Relaxed crystal structures

Mg2Mn2Ta2O9 (P-3c1), relaxed in HSE06:
{"group": "P-3c1", "cell": {"a": 5.223, "c": 14.312}, "sites": [["Mg", "4d", "1/3", "2/3", 0.1908], ["Mn", "4d", "1/3", "2/3", 0.4796], ["Ta", "4c", 0, 0, 0.1457], ["O", "6f", 0.2868, 0, 0.25], ["O", "12g", 0.0352, 0.3433, 0.5883]]}

Mg2Ni2Ta2O9 (P-3c1), relaxed in HSE06:
{"group": "P-3c1", "cell": {"a": 5.116, "c": 14.126}, "sites": [["Ni", "4d", "1/3", "2/3", 0.1857], ["Mg", "4d", "1/3", "2/3", 0.4847], ["Ta", "4c", 0, 0, 0.1438], ["O", "6f", 0.29, 0, 0.25], ["O", "12g", 0.0256, 0.3447, 0.5843]]}

Mg2Sc2Ti2O9 (P-3c1), relaxed in HSE06:
{"group": "P-3c1", "cell": {"a": 5.159, "c": 13.958}, "sites": [["Sc", "4d", "1/3", "2/3", 0.1864], ["Mg", "4d", "1/3", "2/3", 0.4773], ["Ti", "4c", 0, 0, 0.1415], ["O", "6f", 0.2883, 0, 0.25], ["O", "12g", 0.0323, 0.3416, 0.5862]]}

Mg2Ta2V2O9 (P-3c1), relaxed in HSE06:
{"group": "P-3c1", "cell": {"a": 5.158, "c": 14.233}, "sites": [["V", "4d", "1/3", "2/3", 0.1824], ["Mg", "4d", "1/3", "2/3", 0.4829], ["Ta", "4c", 0, 0, 0.1447], ["O", "6f", 0.2863, 0, 0.25], ["O", "12g", 0.0222, 0.3416, 0.5838]]}

Mg2Sc2Ti2O9 (P-3c1), relaxed in HSE06:
{"group": "P-3c1", "cell": {"a": 5.162, "c": 13.773}, "sites": [["Ti", "4d", "1/3", "2/3", 0.1831], ["Sc", "4d", "1/3", "2/3", 0.4713], ["Mg", "4c", 0, 0, 0.1473], ["O", "6f", 0.3303, 0, 0.25], ["O", "12g", 0.047, 0.3746, 0.5872]]}

Mg2Sc2Ti2O9 (P-3c1), relaxed in HSE06:
{"group": "P-3c1", "cell": {"a": 5.133, "c": 14.153}, "sites": [["Sc", "4d", "1/3", "2/3", 0.1911], ["Ti", "4d", "1/3", "2/3", 0.4771], ["Mg", "4c", 0, 0, 0.1504], ["O", "6f", 0.3023, 0, 0.25], ["O", "12g", 0.0158, 0.3734, 0.5772]]}

Mg2Sc2Sn2O9 (P-3c1), relaxed in r2SCAN:
{"group": "P-3c1", "cell": {"a": 5.28, "c": 14.263}, "sites": [["Sc", "4d", "1/3", "2/3", 0.1952], ["Sn", "4d", "1/3", "2/3", 0.48], ["Mg", "4c", 0, 0, 0.1516], ["O", "6f", 0.3028, 0, 0.25], ["O", "12g", 0.0311, 0.3682, 0.5807]]}

Mg2Sc2Sn2O9 (P-3c1), relaxed in HSE06:
{"group": "P-3c1", "cell": {"a": 5.272, "c": 14.265}, "sites": [["Sc", "4d", "1/3", "2/3", 0.1948], ["Sn", "4d", "1/3", "2/3", 0.4801], ["Mg", "4c", 0, 0, 0.1519], ["O", "6f", 0.3037, 0, 0.25], ["O", "12g", 0.0308, 0.3694, 0.5804]]}

Mg2Al2Ge2O9 (P-3c1), relaxed in r2SCAN:
{"group": "P-3c1", "cell": {"a": 4.903, "c": 13.446}, "sites": [["Al", "4d", "1/3", "2/3", 0.1955], ["Ge", "4d", "1/3", "2/3", 0.4832], ["Mg", "4c", 0, 0, 0.1504], ["O", "6f", 0.3261, 0, 0.25], ["O", "12g", 0.0264, 0.3801, 0.5792]]}

Mg2Sc2Hf2O9 (P-3c1), relaxed in HSE06:
{"group": "P-3c1", "cell": {"a": 5.305, "c": 14.242}, "sites": [["Sc", "4d", "1/3", "2/3", 0.1934], ["Hf", "4d", "1/3", "2/3", 0.475], ["Mg", "4c", 0, 0, 0.1528], ["O", "6f", 0.305, 0, 0.25], ["O", "12g", 0.0343, 0.371, 0.5805]]}

Mg2Pt2Sc2O9 (P-3c1), relaxed in HSE06:
{"group": "P-3c1", "cell": {"a": 5.224, "c": 14.007}, "sites": [["Sc", "4d", "1/3", "2/3", 0.1953], ["Pt", "4d", "1/3", "2/3", 0.4918], ["Mg", "4c", 0, 0, 0.1488], ["O", "6f", 0.3015, 0, 0.25], ["O", "12g", 0.0228, 0.3646, 0.5778]]}

Mg2In2Sn2O9 (P-3c1), relaxed in r2SCAN:
{"group": "P-3c1", "cell": {"a": 5.354, "c": 14.327}, "sites": [["In", "4d", "1/3", "2/3", 0.1967], ["Sn", "4d", "1/3", "2/3", 0.4809], ["Mg", "4c", 0, 0, 0.151], ["O", "6f", 0.2885, 0, 0.25], ["O", "12g", 0.0288, 0.3679, 0.5795]]}

Ca2Mg2Ta2O9 (P-3c1), relaxed in HSE06:
{"group": "P-3c1", "cell": {"a": 5.444, "c": 14.115}, "sites": [["Ca", "4d", "1/3", "2/3", 0.1935], ["Mg", "4d", "1/3", "2/3", 0.4792], ["Ta", "4c", 0, 0, 0.1409], ["O", "6f", 0.2616, 0, 0.25], ["O", "12g", 0.0149, 0.3266, 0.583]]}

Mg2Sc2Sn2O9 (P-3), relaxed in HSE06:
{"group": "P-3", "cell": {"a": 5.286, "c": 14.224}, "sites": [["Mg", "2d", "1/3", "2/3", 0.9756], ["Sn", "2d", "1/3", "2/3", 0.182], ["Sn", "2c", 0, 0, 0.1476], ["Mg", "2c", 0, 0, 0.3648], ["Sc", "2d", "1/3", "2/3", 0.679], ["Sc", "2d", "1/3", "2/3", 0.4745], ["O", "6g", 0.3252, 0.3616, 0.0841], ["O", "6g", 0.2975, 0.9918, 0.245], ["O", "6g", 0.0342, 0.3698, 0.5851]]}

Mg2Sc2Sn2O9 (Pbcn), relaxed in HSE06:
{"group": "Pbcn", "cell": {"a": 9.131, "b": 5.281, "c": 14.348}, "sites": [["Sn", "8d", 0.9934, -0.0033, 0.352], ["Mg", "8d", 0.3367, -0.0041, 0.3017], ["Sc", "8d", 0.335, 0.0053, 0.5073], ["O", "4c", 0, 0.2874, 0.25], ["O", "8d", 0.1456, 0.8525, 0.2546], ["O", "8d", 0.1752, 0.1853, 0.4096], ["O", "8d", 0.8347, 0.1563, 0.4261], ["O", "8d", 0.0064, 0.6501, 0.4151]]}

Mg2Sc2Sn2O9 (P3c1), relaxed in HSE06:
{"group": "P3c1", "cell": {"a": 5.267, "c": 14.109}, "sites": [["Sn", "2a", 0, 0, 0.151], ["Mg", "2a", 0, 0, 0.359], ["Mg", "2b", "1/3", "2/3", 0.1874], ["Sc", "2b", "1/3", "2/3", 0.4759], ["Sn", "2c", "2/3", "1/3", 0.3136], ["Sc", "2c", "2/3", "1/3", 0.5239], ["O", "6d", 0.3052, 0.0057, 0.2488], ["O", "6d", 0.3225, 0.357, 0.0833], ["O", "6d", 0.3731, 0.3371, 0.4153]]}
